Relaxed crystal structures

TaIrTe2 (P3m1), relaxed in r2SCAN+rVV10:
{"group": "P3m1", "cell": {"a": 4.118, "c": 7.1}, "sites": [["Ta", "1a", 0, 0, 0], ["Ir", "1b", "1/3", "2/3", 0.1339], ["Te", "1b", "1/3", "2/3", 0.7627], ["Te", "1c", "2/3", "1/3", 0.3202]]}

TaRhTe2 (P3m1), relaxed in r2SCAN:
{"group": "P3m1", "cell": {"a": 4.128, "c": 7.268}, "sites": [["Ta", "1a", 0, 0, 0], ["Rh", "1b", "1/3", "2/3", 0.1259], ["Te", "1b", "1/3", "2/3", 0.7676], ["Te", "1c", "2/3", "1/3", 0.3011]]}

CoTaTe2 (P3m1), relaxed in r2SCAN:
{"group": "P3m1", "cell": {"a": 3.992, "c": 7.145}, "sites": [["Ta", "1a", 0, 0, 0], ["Co", "1b", "1/3", "2/3", 0.117], ["Te", "1b", "1/3", "2/3", 0.7651], ["Te", "1c", "2/3", "1/3", 0.2808]]}

TaRhTe2 (P3m1), relaxed in r2SCAN+rVV10:
{"group": "P3m1", "cell": {"a": 4.111, "c": 7.046}, "sites": [["Ta", "1a", 0, 0, 0], ["Rh", "1b", "1/3", "2/3", 0.1303], ["Te", "1b", "1/3", "2/3", 0.7604], ["Te", "1c", "2/3", "1/3", 0.311]]}

NaTaTe2 (Cm), relaxed in r2SCAN+rVV10:
{"group": "Cm", "cell": {"a": 6.809, "b": 11.775, "c": 8.054, "beta": 106.16}, "sites": [["Ta", "2a", 0.257, 0, 0], ["Ta", "4b", 0.8746, 0.1277, -0.0026], ["Na", "2a", 0.8059, 0, 0.503], ["Na", "4b", 0.3473, 0.1835, 0.4799], ["Te", "2a", 0.0876, 0, 0.2699], ["Te", "4b", 0.5662, 0.1659, 0.1888], ["Te", "2a", 0.572, 0, 0.7786], ["Te", "4b", 0.1084, 0.1754, 0.7775]]}
